Relaxed structures: LaMn on amorphous SiO2

The learned potential PET-MAD made the oxide and the electrode by melting and quenching. DFT then relaxed the atoms toward forces of 0.1 eV/Å.

A periodic stack of oxide and electrode (La25Mn25O68Si34), relaxed in r2SCAN:
152
Lattice="10.5 0 0 0 10.5 0 0 0 26.3908" pbc="T T T"
O 3.995 7.852 0.027
O 8.691 3.366 0.14
O 2.007 5.884 0.124
Si 2.412 7.462 0.076
O 9.001 9.113 0.23
O 6.607 7.948 0.251
Si 5.225 8.795 0.509
Si 3.025 2.741 0.627
O 6.769 1.607 0.909
Si 8.002 8.148 1.061
Si 8.108 2.422 1.34
O 1.799 8.33 1.299
O 2.208 1.623 1.459
O 8.804 6.762 1.469
O 3.508 3.896 1.656
O 9.19 1.316 1.858
O 5.096 9.138 2.097
O 7.657 3.389 2.575
O 7.546 8.638 2.551
Si 1.622 8.982 2.779
O 0.113 9.639 2.77
Si 8.908 6.416 3.041
Si 9.912 0.582 3.126
Si 2.162 1.334 3.057
O 2.567 10.255 3.202
Si 3.691 3.876 3.258
Si 6.095 8.782 3.341
O 0.65 1.524 3.61
O 5.253 3.955 3.621
O 9.921 5.194 3.576
O 3.097 2.443 3.795
O 7.485 6.085 3.771
O 2.039 7.764 3.791
Si 6.691 3.268 3.876
O 2.918 5.169 3.852
O 9.658 7.466 4.11
O 5.342 7.632 4.187
O 6.529 1.742 4.295
O 8.873 0.457 4.352
O 6.466 9.807 4.512
Si 2.505 6.488 4.681
Si 10.148 6.126 4.941
Si 7.372 0.545 4.996
O 7.311 3.956 5.221
Si 7.443 5.566 5.329
O 1.129 6.109 5.559
O 3.579 6.824 5.836
Si 5.152 7.538 5.882
O 8.944 5.825 6.032
O 6.23 6.188 6.17
O 7.497 0.649 6.589
La 9.699 0.522 7.929
La 1.709 7.981 7.946
La 6.561 2.474 8.308
La 1.628 3.722 8.303
La 6.464 9.333 8.451
La 8.953 5.994 9.072
La 4.616 6.083 9.19
Mn 9.425 2.748 9.838
La 3.4 0.731 9.908
Mn 1.344 5.952 9.993
Mn 9.086 8.879 9.999
Mn 8.092 1.081 10.233
Mn 0.654 7.992 10.385
Mn 2.834 8.318 10.477
Mn 0.839 3.879 10.625
Mn 7.802 3.876 10.677
Mn 5.315 3.96 10.861
Mn 6.643 7.601 10.873
Mn 3.11 3.59 11.007
Mn 4.719 8.65 11.086
Mn 5.885 10.43 11.099
Mn 6.517 2.12 11.361
Mn 6.745 5.622 11.444
La 0.094 0.373 11.481
Mn 7.874 9.424 11.578
Mn 4.269 1.989 12.15
La 2.93 6.106 12.4
La 9.681 7.079 12.523
La 9.137 3.269 12.862
Mn 7.457 0.682 13.005
Mn 5.277 0.356 13.273
La 2.505 9.58 13.298
La 2.013 2.996 13.688
La 5.806 3.746 13.818
La 6.232 7.94 13.876
Mn 8.602 9.712 14.031
Mn 4.091 1.227 14.826
Mn 10.181 8.543 15.149
La 10.316 0.86 15.364
Mn 1.488 7.3 15.365
La 9.452 5.756 15.945
La 6.692 0.754 16.043
Mn 4.451 3 16.337
La 2.613 5.689 16.295
Mn 8.172 8.511 16.271
La 3.596 9.118 16.512
La 2.687 1.905 17.452
La 5.714 4.255 17.576
La 0.168 8.678 17.789
La 7.023 7.819 17.981
O 3.343 0.054 19.56
Si 4.532 9.298 19.841
O 8.068 0.678 20.213
O 4.881 4.654 20.169
O 6.118 6.972 20.188
O 3.268 2.51 20.317
O 10.131 9.391 20.369
O 5.757 10.327 20.438
O 5.918 2.438 20.674
Si 3.026 0.984 20.848
Si 6.645 1.038 20.978
Si 4.559 3.283 20.974
Si 5.533 5.875 21.128
Si 8.761 10.024 21.104
O 1.5 0.706 21.28
O 3.945 8.844 21.407
O 7.754 8.894 21.662
Si 0.519 10.005 21.65
O 6.628 5.08 22.142
O 3.982 0.789 22.152
O 4.252 6.139 22.174
O 9.682 0.16 22.317
O 7.21 1.127 22.523
O 4.13 3.577 22.505
O 1.11 8.827 22.567
Si 4.218 9.753 22.725
Si 7.093 8.635 23.144
Si 3.974 4.997 23.309
O 5.719 9.519 23.317
O 6.615 7.171 23.508
Si 6.651 5.58 23.71
O 8.663 2.957 23.898
O 3.091 9.681 23.924
Si 7.7 1.653 23.98
O 2.523 5.101 24.025
O 8.36 8.847 24.13
Si 1.582 9.095 24.108
O 5.224 5.103 24.368
O 7.894 5.213 24.688
O 6.293 1.88 24.752
O 0.334 9.9 24.81
O 8.539 0.696 24.995
O 10.498 4.676 25.032
O 1.738 7.809 25.035
Si 8.98 4.055 25.07
Si 9.234 9.756 25.131
Si 1.607 4.794 25.349
O 2.048 3.344 25.9
Si 5.686 1.3 26.133
O 5.345 10.209 26.115
O 4.313 2.092 26.336

A periodic stack of oxide and electrode (La25Mn25O68Si34), relaxed in r2SCAN:
152
Lattice="10.5 0 0 0 10.5 0 0 0 27.1428" pbc="T T T"
O 4.514 0.403 0.071
O 2.284 6.014 0.269
O 3.67 3.764 0.463
O 6.202 8.948 0.668
Si 7.608 8.179 0.809
O 8.839 9.222 0.951
O 0.617 7.894 1.051
Si 5.162 10.025 1.245
Si 1.494 6.624 1.559
O 0.478 0.029 1.718
Si 10.246 9.089 1.739
O 2.605 1.63 1.882
Si 3.469 3.029 1.916
O 3.949 9.22 1.939
O 7.506 7.183 2.078
O 0.579 5.432 2.193
O 5.992 0.459 2.257
Si 1.123 1.285 2.506
O 0.372 2.741 2.461
O 4.871 2.756 2.648
O 2.476 7.198 2.729
O 2.647 4.041 2.875
O 5.043 7.022 3.012
Si 1.03 4.121 3.054
Si 3.799 8.067 3.064
O 9.891 8.628 3.234
Si 5.698 1.565 3.391
Si 6.594 7.313 3.42
O 7.042 2.243 3.94
O 1.14 0.832 4.065
O 6.677 8.743 4.229
O 3.749 8.829 4.491
O 4.816 0.865 4.573
O 0.794 4.243 4.645
O 8.726 4.242 4.665
O 7.124 6.461 4.702
Si 10.109 8.108 4.729
O 10.276 6.524 4.778
Si 7.867 2.946 5.162
Si 10.01 5.009 5.336
O 0.861 8.95 5.332
Si 4.161 10.117 5.418
Si 1.189 0.052 5.473
O 8.914 1.838 5.715
Si 7.209 7.921 5.671
O 8.835 8.458 5.67
O 2.716 0.163 6.001
O 6.837 3.36 6.339
La 4.584 4.513 6.476
O 0.294 0.57 6.708
O 4.947 9.788 6.762
O 9.973 5.003 6.933
Si 9.414 1.431 7.271
La 6.12 1.254 7.992
La 9.204 8.853 8.194
La 7.884 4.488 8.344
La 5.619 7.811 8.347
Mn 4.613 4.799 8.546
La 2.676 9.476 8.596
La 1.263 5.381 8.784
Mn 8.339 1.208 9.141
Mn 3.005 6.396 9.782
Mn 7.306 9.833 10.07
La 3.475 2.692 10.299
Mn 5.93 3.936 10.535
Mn 7.954 7.815 10.471
La 10.282 1.13 10.578
Mn 5.011 5.784 10.598
Mn 5.201 9.83 10.669
Mn 5.995 7.79 11.194
Mn 3.625 7.979 11.219
Mn 2.987 10.114 11.212
La 0.716 7.927 11.373
La 8.143 5.536 11.836
La 6.672 1.619 11.961
Mn 3.011 5.716 12.093
Mn 4.846 4.226 12.46
Mn 4.088 0.661 12.773
Mn 5.199 6.594 13.001
Mn 4.647 9.103 13.081
La 7.773 9.037 13.267
La 1.886 3.516 13.366
Mn 3.084 7.244 13.624
Mn 4.599 2.514 13.846
Mn 6.525 4.293 13.793
La 9.086 2.409 14.031
La 1.961 10.215 14.309
Mn 6.742 6.424 14.713
La 0.64 6.962 14.713
Mn 5.104 8.068 14.861
Mn 6.622 2.641 15.006
La 4.232 4.921 15.638
La 5.197 0.135 15.762
La 8.317 5.328 15.931
Mn 3.201 7.905 16.05
Mn 7.362 8.273 16.015
Mn 8.482 2.412 16.832
La 8.616 9.807 16.84
La 0.162 2.637 17.224
La 1.98 8.167 17.735
La 5.856 7.446 17.887
La 6.886 2.68 18.283
O 0.874 3.29 19.665
O 5.636 1.104 20.747
O 3.17 2.478 20.717
O 9.185 4.516 20.697
O 6.71 5.952 20.677
O 1.151 0.75 20.912
Si 1.573 2.311 20.863
Si 0.292 4.333 20.854
O 0.909 8.497 20.853
O 0.945 5.814 21.097
Si 4.643 2.331 21.327
O 5.478 3.706 21.262
Si 8.227 5.691 21.328
O 9.145 7.02 21.386
Si 0.263 7.193 21.629
Si 1.024 9.879 21.774
Si 6.024 5.067 21.949
O 0.89 3.301 21.995
Si 5.633 0.418 22.268
O 4.918 9.471 22.402
O 10.115 9.854 22.613
O 7.517 5.01 22.667
O 4.598 1.617 22.805
O 2.308 9.714 22.752
O 4.882 5.575 22.948
O 7.035 0.484 23.065
O 0.426 7.513 23.238
Si 3.676 9.191 23.447
O 3.585 7.625 23.843
Si 9.986 8.737 23.827
O 8.558 8.012 24.066
O 0.783 1.684 24.208
Si 4.607 6.446 24.305
Si 7.187 0.548 24.701
O 6.034 7.125 24.68
O 4.024 9.995 24.794
O 8.671 1.114 25.071
Si 7.325 7.988 25.131
O 10.429 9.663 25.105
Si 10.273 0.807 25.214
O 5.905 1.382 25.263
O 6.966 9.558 25.279
O 3.194 1.828 25.492
Si 1.651 2.297 25.505
O 3.959 5.495 25.463
Si 4.42 0.799 25.667
O 1.785 3.901 25.788
O 0.574 1.486 26.506
O 7.814 7.388 26.549
Si 2.939 4.799 26.56

A periodic stack of oxide and electrode (La25Mn25O68Si34), relaxed in r2SCAN:
152
Lattice="10.5 0 0 0 10.5 0 0 0 27.3168" pbc="T T T"
O 1.183 1.55 0.041
Si 2.038 9.027 0.051
O 1.976 4.99 0.367
Si 0.864 6.184 0.48
O 1.644 7.581 0.584
Si 4.662 2.453 0.845
O 4.455 4.073 0.815
O 6.541 8.073 0.938
O 2.256 10.013 1.314
Si 1.948 1.099 1.408
O 3.344 1.868 1.582
O 5.966 1.933 1.644
O 10.416 6.19 1.79
O 7.466 10.233 2.167
Si 7.099 8.646 2.351
O 1.011 1.366 2.693
Si 6.827 1.126 2.751
O 8.403 7.747 2.763
Si 9.618 6.715 3.09
O 7.891 2.119 3.442
O 5.957 8.59 3.549
O 9.1 5.33 3.772
O 5.922 0.644 4.017
Si 0.656 1.784 4.196
O 0.09 7.417 4.21
O 0.544 3.414 4.278
O 4.209 5.119 4.546
Si 5.46 9.716 4.637
O 3.836 2.351 4.692
O 9.803 1.159 4.827
O 3.833 10.047 4.814
Si 9.876 4.408 4.86
Si 8.311 1.91 5.062
O 1.698 1.121 5.264
Si 3.297 0.982 5.439
Si 4.345 3.71 5.393
O 8.787 3.46 5.575
O 2.253 6.816 5.66
Si 0.621 6.943 5.685
O 0.047 5.432 5.925
Si 3.554 5.884 5.876
O 5.736 3.487 6.149
O 6.008 9.49 6.147
O 3.265 4.356 6.566
O 4.662 6.698 6.692
O 0.128 7.949 6.849
O 3.722 1.037 6.996
La 6.212 1.354 7.248
La 10.131 1.375 7.712
La 6.636 5.221 7.713
La 8.161 8.614 7.806
La 4.095 8.736 7.787
Si 0.772 8.66 8.435
La 3.171 2.892 8.777
Mn 9.824 10.207 9.399
Mn 7.735 2.849 9.475
Mn 9.185 4.507 9.644
Mn 8.801 6.629 9.83
Mn 7.931 0.863 9.865
Mn 5.771 0.568 10.079
Mn 5.683 3.63 10.059
Mn 5.109 5.836 10.154
Mn 5.692 8.977 10.252
Mn 9.987 8.362 10.497
La 1.732 6.159 10.604
Mn 6.831 6.932 10.667
Mn 7.882 9.03 10.653
La 2.22 10.053 10.797
Mn 7.41 4.762 10.914
Mn 4.514 2.213 11.059
La 10.352 2.723 11.134
Mn 4.343 7.59 11.249
Mn 2.675 2.679 12.15
La 7.166 2.007 12.451
La 4.774 4.95 12.704
La 9.359 6.028 12.704
La 4.714 0.029 12.825
Mn 3.378 7.783 13.018
Mn 1.009 8.14 13.027
La 9.491 10.179 12.966
Mn 1.509 1.323 13.288
Mn 1.691 4.258 13.393
La 6.557 8.153 13.657
Mn 1.814 6.372 13.848
Mn 1.857 9.853 14.058
Mn 0.328 2.915 14.221
La 7.604 3.984 15.031
La 3.257 2.099 15.094
La 3.989 5.779 15.711
Mn 7.858 6.121 15.679
La 3.398 8.913 15.696
Mn 6.482 0.432 15.816
La 10.471 7.881 15.824
La 10.082 1.185 16.218
La 0.326 4.707 16.164
La 7.182 9.46 17.181
La 6.037 2.087 17.321
La 7.498 5.901 17.776
O 6.644 1.233 19.355
Si 10.159 0.491 19.65
O 0.236 2.02 20.16
O 0.707 9.822 20.323
O 8.806 0.363 20.625
Si 7.221 0.672 20.743
O 0.907 7.085 20.669
O 1.332 4.367 20.859
O 6.452 9.744 21.047
Si 0.593 2.975 21.388
Si 0.787 8.592 21.36
Si 1.432 5.827 21.581
O 2.951 6.209 22.043
O 6.948 1.6 22.1
O 9.898 8.562 22.179
O 9.845 3.519 22.341
O 4.772 8.135 22.292
O 2.115 8.664 22.341
O 1.563 2.163 22.427
Si 6.051 9.103 22.477
Si 3.311 7.63 22.77
O 0.512 5.761 22.927
O 7.354 8.267 23.009
Si 8.9 8.599 23.421
O 5.659 10.329 23.491
Si 6.308 1.339 23.576
Si 10.268 4.481 23.603
Si 1.506 2.208 24.044
O 5.291 2.532 24.018
O 8.927 10.058 24.103
O 3.389 7.399 24.376
O 0.866 3.647 24.474
O 9.438 7.581 24.54
O 9.072 5.009 24.568
O 0.604 1.065 24.716
O 2.941 1.889 24.669
O 7.284 1.314 24.882
Si 4.226 2.649 25.236
Si 8.239 0.148 25.444
Si 9.175 6.343 25.517
O 3.71 4.135 25.65
O 5.665 7.898 25.675
Si 4.088 7.644 25.809
Si 0.375 0.658 26.254
O 7.584 9.435 26.28
O 7.874 6.719 26.412
O 9.29 0.806 26.484
O 10.439 6.106 26.486
O 3.398 8.929 26.509
O 0.836 9.616 26.459
O 4.753 1.95 26.614
Si 6.927 8.023 26.669
O 3.969 6.397 26.823
Si 3.501 4.89 27.084

A periodic stack of oxide and electrode (La25Mn25O68Si34), relaxed in r2SCAN:
152
Lattice="10.5 0 0 0 10.5 0 0 0 26.5159" pbc="T T T"
Si 1.35 1.863 0.192
O 3.408 8.332 0.206
Si 7.281 3.61 0.428
O 5.973 4.545 0.422
O 10.469 2.46 0.814
Si 4.488 4.965 0.891
O 8.554 4.326 1.113
O 8.063 8.667 1.187
O 2.485 1.875 1.318
O 7.025 2.241 1.266
O 0.563 4.92 1.514
Si 9.962 3.751 1.64
O 4.464 6.404 1.64
Si 3.397 7.623 1.677
O 3.995 3.884 1.973
O 1.929 7.064 2.014
O 9.829 7.122 2.342
O 4.836 1.401 2.406
Si 3.55 2.401 2.405
Si 0.658 6.224 2.47
Si 8.983 8.48 2.498
Si 6.375 1.82 2.676
O 3.744 8.665 2.846
O 9.982 9.733 2.767
O 9.812 3.434 3.237
O 7.267 0.663 3.416
O 6.333 3.074 3.734
O 7.981 8.412 3.78
O 2.951 2.525 3.894
O 7.284 5.857 3.945
O 0.721 5.591 3.975
O 1.03 0.873 4.232
Si 0.102 10.063 4.243
Si 4.102 8.636 4.424
Si 10.416 4.273 4.492
Si 7.015 7.376 4.529
O 5.508 7.841 4.559
O 0.796 8.74 4.79
O 4.326 10.192 4.837
Si 7.856 0.533 4.943
Si 1.893 2.019 5.017
O 9.316 10.442 5.193
Si 6.512 2.878 5.332
O 0.911 3.333 5.341
Si 7.756 5.37 5.448
O 3.091 7.922 5.44
O 9.23 4.749 5.495
O 7.892 2.048 5.556
O 5.304 1.947 5.905
O 6.759 10.239 5.859
Si 5.201 0.287 6.043
O 6.672 4.312 6.063
O 7.519 6.889 6.065
Si 1.58 8.213 6.227
O 2.437 1.603 6.441
O 4.755 10.42 7.518
La 1.975 5.231 7.567
La 0.34 0.958 8.053
La 3.997 2.338 8.31
La 0.083 8.037 8.765
La 7.005 10.24 8.915
La 5.768 6.266 8.954
Mn 3.138 4.26 9.098
La 3.318 9.246 9.215
La 7.927 3.077 9.82
Mn 10.396 9.999 9.925
Mn 3.043 6.058 10.453
Mn 9.147 1.242 10.652
Mn 5.303 0.557 10.797
La 0.002 5.142 11.093
La 1.649 2.102 11.183
Mn 4.653 6.977 11.382
Mn 5.452 9.015 11.393
La 5.066 3.855 11.591
La 8.349 8.262 11.576
Mn 7.18 0.859 11.799
La 2.146 8.372 12.399
Mn 9.078 2.813 12.542
Mn 2.627 5.601 12.587
La 4.428 0.883 13.445
Mn 5.553 8.361 13.404
La 9.94 0.38 13.486
Mn 0.554 5.64 13.5
Mn 7.103 9.905 13.539
Mn 7.327 2.149 13.556
Mn 2.397 3.665 13.623
Mn 4.342 6.478 13.637
Mn 0.263 3.409 13.689
La 7.428 5.489 13.778
Mn 4.447 4.448 14.277
Mn 6.008 3.147 14.921
Mn 1.354 1.885 15.017
Mn 7.198 0.712 15.277
Mn 3.298 2.688 15.487
La 9.046 8.499 15.589
La 1.767 5.607 15.688
La 2.411 9.724 15.814
La 5.6 8.647 15.914
La 9.008 3.14 16.074
Mn 5.04 1.611 16.282
Mn 0.38 0.608 16.486
Mn 8.751 0.461 16.674
La 5.153 4.874 17.112
La 2.418 2.155 18.076
La 6.367 1.31 18.171
O 6.515 3.93 18.801
La 10.331 10.131 18.972
Si 3.395 4.493 19.925
O 1.085 1.22 20.208
O 1.915 3.682 20.319
Si 6.202 3.768 20.355
O 4.621 3.442 20.598
O 7.156 2.444 20.752
Si 0.934 2.59 21.022
O 9.824 3.045 20.979
O 6.598 5.021 21.327
O 8.99 0.6 21.482
Si 8.555 2.195 21.525
O 8.596 6.72 21.529
O 10.456 8.877 21.499
Si 7.385 5.96 22.347
Si 9.587 7.701 22.321
Si 9.729 10.065 22.472
O 1.264 2.466 22.619
O 6.521 7.154 23.039
O 8.245 2.476 23.075
O 8.76 8.905 23.114
O 10.432 6.831 23.376
O 8.002 5.08 23.553
O 0.104 0.202 23.673
O 2.153 4.57 23.812
Si 1.161 3.304 23.984
Si 8.537 3.662 24.119
O 4.714 8.887 24.247
O 10.134 3.746 24.325
O 2.975 6.941 24.432
Si 6.075 7.939 24.374
Si 2.427 5.558 25.046
Si 0.124 7.153 24.965
O 0.88 8.585 25.048
O 7.121 8.816 25.197
Si 0.26 10.062 25.186
O 1.732 2.617 25.334
Si 3.979 7.853 25.288
O 7.715 3.259 25.436
O 5.355 6.937 25.462
O 0.979 5.99 25.659
O 9.209 7.322 25.73
O 9.296 9.996 25.845
Si 8.404 8.685 26.127
O 1.189 0.343 26.214
O 3.411 4.978 26.184

A periodic stack of oxide and electrode (La25Mn25O68Si34), relaxed in r2SCAN:
152
Lattice="10.5 0 0 0 10.5 0 0 0 26.5625" pbc="T T T"
Si 0.573 5.831 0.142
O 1.286 1.56 0.208
O 7.329 9.561 0.423
Si 0.321 2.863 0.493
O 4.565 7.806 0.666
O 0.776 9.526 0.826
O 0.737 4.377 0.878
Si 5.379 4.811 1.109
O 6.673 5.876 1.283
O 0.193 6.965 1.258
O 3.952 5.473 1.508
O 9.875 2.424 1.756
Si 3.847 7.075 1.91
Si 0.874 8.305 1.896
Si 7.218 9.735 1.993
O 2.405 7.781 2.212
O 5.764 10.461 2.19
O 6.012 3.876 2.344
O 8.609 10.464 2.48
Si 7.187 5.012 2.579
O 8.72 4.548 2.678
O 7.166 8.359 2.871
Si 9.464 3.17 3.124
O 4.765 7.171 3.243
O 0.08 8.886 3.236
Si 5.166 0.297 3.659
Si 9.74 10.253 3.654
O 3.838 1.181 3.845
Si 6.257 7.421 3.818
O 6.999 5.937 3.897
O 0.313 0.932 3.991
O 8.411 2.431 4.107
O 0.175 3.504 4.155
O 6.403 1.023 4.339
O 4.867 9.447 4.49
O 8.736 10.38 5.005
Si 7.788 1.269 5.055
Si 0.598 2.173 5.102
Si 3.257 1.192 5.406
O 2.177 2.416 5.382
O 6.341 7.749 5.408
La 8.941 5.438 5.88
O 2.513 10.364 5.87
Si 5.124 8.816 6.02
O 4.517 1.587 6.398
O 10.257 2.082 6.448
O 7.334 1.723 6.548
O 6.099 9.98 6.785
La 5.081 5.771 7.031
La 2.018 8.508 7.136
Si 5.873 1.099 7.315
La 8.456 9.071 7.581
Mn 9.698 6.177 7.688
La 1.375 5.131 8.166
La 7.526 3.513 8.665
Mn 7.566 6.634 8.702
La 10.393 1.392 8.862
La 3.713 2.327 9.157
Mn 10.186 7.883 9.199
La 5.158 8.751 9.273
Mn 4.382 4.496 9.48
Mn 3.3 6.494 9.537
Mn 5.962 5.966 9.906
Mn 1.202 7.214 10.354
Mn 7.696 7.958 10.382
La 2.02 9.653 10.733
La 7.135 0.627 10.782
La 9.145 5.419 11
Mn 9.567 8.85 11.05
Mn 3.852 7.063 11.441
Mn 9.096 2.456 11.72
La 2.032 4.75 11.739
Mn 6.217 6.792 11.832
Mn 9.665 0.449 12.029
La 5.872 3.891 12.3
La 1.673 1.715 12.602
Mn 0.242 7.387 12.697
Mn 2.256 7.816 12.935
La 4.753 9.612 13.16
La 7.873 8.053 13.439
Mn 0.127 9.607 13.447
Mn 4.334 6.529 13.505
Mn 9.672 3.363 13.599
Mn 8.351 5.061 13.816
Mn 10.334 5.69 14.121
Mn 2.094 9.741 14.144
Mn 3.551 4.442 14.205
La 8.087 1.245 14.422
Mn 2.014 6.222 14.436
Mn 1.321 3.801 14.79
La 4.1 2.535 15.133
Mn 2.977 7.974 15.372
La 5.539 6.181 15.498
La 10.427 8.201 15.744
La 0.686 1.966 15.891
La 8.621 4.452 16.544
La 3.614 9.432 16.829
La 2.042 5.364 17
O 7.396 4.61 18.56
Si 0.085 3.841 19.031
O 0.997 5.412 19.353
O 1.069 2.549 19.533
Si 7.855 4.522 20.079
O 9.366 3.838 20.165
O 2.062 0.153 20.618
O 2.001 7.802 20.646
O 8.059 6.011 20.746
Si 1.437 6.211 20.726
Si 1.138 1.544 20.805
O 9.149 8.379 20.846
O 10.149 0.79 20.917
O 6.786 3.723 21.067
O 2.553 5.19 21.33
Si 1.888 9.246 21.471
Si 9.594 9.834 21.496
O 0.11 6.279 21.62
Si 9.108 6.889 21.579
O 1.769 2.578 21.986
O 4.292 3.34 22.088
O 8.196 10.214 22.18
Si 5.904 3.15 22.291
Si 2.767 3.883 22.291
O 0.445 9.319 22.253
O 6.298 1.569 22.543
O 2.89 9.384 22.738
Si 7.543 0.767 23.191
O 8.706 6.799 23.153
O 8.729 1.797 23.649
O 6.242 3.894 23.683
O 2.53 4.628 23.768
O 1.876 7.381 23.959
Si 2.308 8.96 24.2
O 7.183 10.41 24.522
Si 2.632 6.049 24.571
Si 8.72 6.556 24.749
O 4.182 6.479 24.834
O 1.226 9.992 24.869
O 6.049 8.191 25.098
Si 8.938 2.014 25.235
Si 6.75 4.081 25.185
O 7.594 5.463 25.178
O 3.541 9.014 25.234
O 8.57 8.079 25.311
O 10.06 5.964 25.455
Si 7.323 9.095 25.461
O 10.076 3.086 25.626
Si 4.589 7.851 25.612
O 7.561 2.754 25.732
O 9.542 0.613 25.899
O 2.047 5.998 26.08
Si 0.604 0.15 26.226
O 5.464 4.186 26.2

A periodic stack of oxide and electrode (La25Mn25O68Si34), relaxed in r2SCAN:
152
Lattice="10.5 0 0 0 10.5 0 0 0 25.145" pbc="T T T"
O 9.455 2.953 0.08
Si 4.137 5.995 0.065
O 5.823 9.665 0.155
O 8.294 10.322 0.231
O 3.269 4.64 0.366
O 5.647 5.683 0.444
Si 4.5 0.068 0.544
Si 0.596 7.214 0.581
O 9.476 7.348 0.571
O 0.944 5.651 0.846
O 3.599 7.049 1.131
O 1.332 3.018 1.163
O 8.022 5.145 1.19
O 3.399 9.634 1.241
Si 1.976 4.51 1.34
Si 10.278 2.623 1.421
O 4.711 1.278 1.605
Si 8.571 6.581 1.679
O 1.327 8.121 1.718
Si 8.58 0.328 1.759
O 10.063 1.041 1.796
Si 2.937 8.261 1.933
O 7.296 7.474 2.127
O 7.594 1.545 2.185
O 9.725 3.617 2.578
O 5.839 3.354 2.845
O 9.606 6.468 2.906
O 8.378 9.684 2.904
Si 4.733 2.101 2.98
O 2.271 4.633 2.961
Si 7.375 8.471 3.405
Si 7.016 2.336 3.471
O 3.386 8.16 3.474
O 3.246 2.325 3.598
O 5.917 8.985 3.832
O 5.773 1.411 4.129
Si 2.265 3.561 4.202
Si 9.624 3.692 4.189
O 8.231 2.803 4.455
Si 9.477 6.717 4.505
O 0.665 3.212 4.605
O 8.062 7.617 4.644
Si 4.487 8.643 4.609
O 9.287 5.104 4.962
O 0.156 7.449 5.214
O 3.801 9.95 5.256
O 2.962 3.868 5.612
O 4.797 7.521 5.722
La 1.233 9.441 5.957
La 3.976 1.429 6.387
La 4.274 5.55 6.959
La 6.687 8.209 7.498
La 1.03 3.369 7.638
Mn 1.297 0.266 7.705
La 8.307 4.933 7.914
La 8.707 1.292 8.324
Si 1.868 6.246 8.55
Mn 6.691 6.479 8.844
La 2.983 9.193 8.991
La 10.089 8.524 9.311
Mn 2.66 1.931 9.477
Mn 3.088 4.116 9.604
Mn 0.832 0.962 9.753
La 5.248 1.703 9.894
Mn 5.888 4.574 9.889
Mn 9.941 2.902 10.53
Mn 7.713 3.684 10.516
Mn 1.438 3.423 11.037
La 4.114 6.41 11.023
La 0.347 5.903 11.088
La 6.913 9.529 11.225
Mn 7.694 1.728 11.309
Mn 9.74 0.911 11.455
Mn 3.875 3.532 11.63
Mn 0.752 9.706 11.701
La 7.58 6.349 12.036
Mn 1.886 1.655 12.128
Mn 5.955 3.621 12.245
La 3.215 9.579 12.188
Mn 9.475 9.085 12.695
Mn 4.025 1.846 12.961
Mn 6.47 1.491 13.146
La 9.242 3.409 13.317
Mn 0.368 0.578 13.535
Mn 5.387 5.227 13.543
Mn 8.438 0.748 13.724
Mn 5.007 10.317 13.721
La 2.366 4.181 13.923
Mn 5.754 8.147 13.886
Mn 7.667 9.258 14.013
La 0.526 7.678 14.114
La 5.805 3.528 15.158
La 4.024 7.618 15.234
La 2.329 0.713 15.255
Mn 9.74 9.779 15.353
La 7.676 6.937 15.717
La 6.538 10.428 16.248
La 9.611 2.001 16.379
La 10.072 9.198 17.371
O 8.001 0.842 18.066
Si 7.367 8.416 19.146
O 9.934 1.916 19.17
O 6.911 6.839 19.365
Si 8.329 1.503 19.479
O 2.244 1.77 19.532
O 4.913 2.329 19.709
O 7.49 2.871 19.742
O 1.83 5.602 20.04
Si 0.726 1.918 20.14
O 6.363 9.345 20.227
O 5.748 4.786 20.292
Si 6.076 3.22 20.439
O 8.606 8.615 20.396
Si 3.541 2.048 20.514
Si 6.679 6.036 20.736
O 8.162 0.657 20.864
O 0.633 3.339 20.927
O 0.55 0.642 21.093
Si 1.858 4.365 21.157
O 3.542 7.246 21.214
Si 7.631 9.648 21.239
O 3.176 3.441 21.273
O 8.067 5.42 21.341
Si 2.054 6.67 21.283
O 3.806 0.876 21.588
O 1.056 7.891 21.577
O 5.997 6.969 21.891
O 6 2.91 22.032
O 1.859 5.441 22.392
Si 4.571 7.501 22.433
Si 0.612 0.368 22.675
Si 8.79 5.645 22.774
O 9.438 7.096 22.799
O 4.458 9.086 22.789
O 8.389 2.503 22.881
Si 0.165 8.095 22.931
O 7.404 9.451 22.875
Si 3.607 10.463 22.906
O 10.12 9.632 23.008
O 2.026 10.213 23.049
O 9.901 4.501 23.155
Si 6.846 2.527 23.337
O 0.355 1.809 23.389
Si 9.724 2.956 23.637
O 4.109 6.627 23.722
O 6.473 1.073 23.829
O 7.609 5.679 23.856
O 1.046 7.721 24.249
O 3.95 0.698 24.306
Si 7.05 10.165 24.317
O 6.603 3.452 24.639
Si 6.969 4.94 25.124
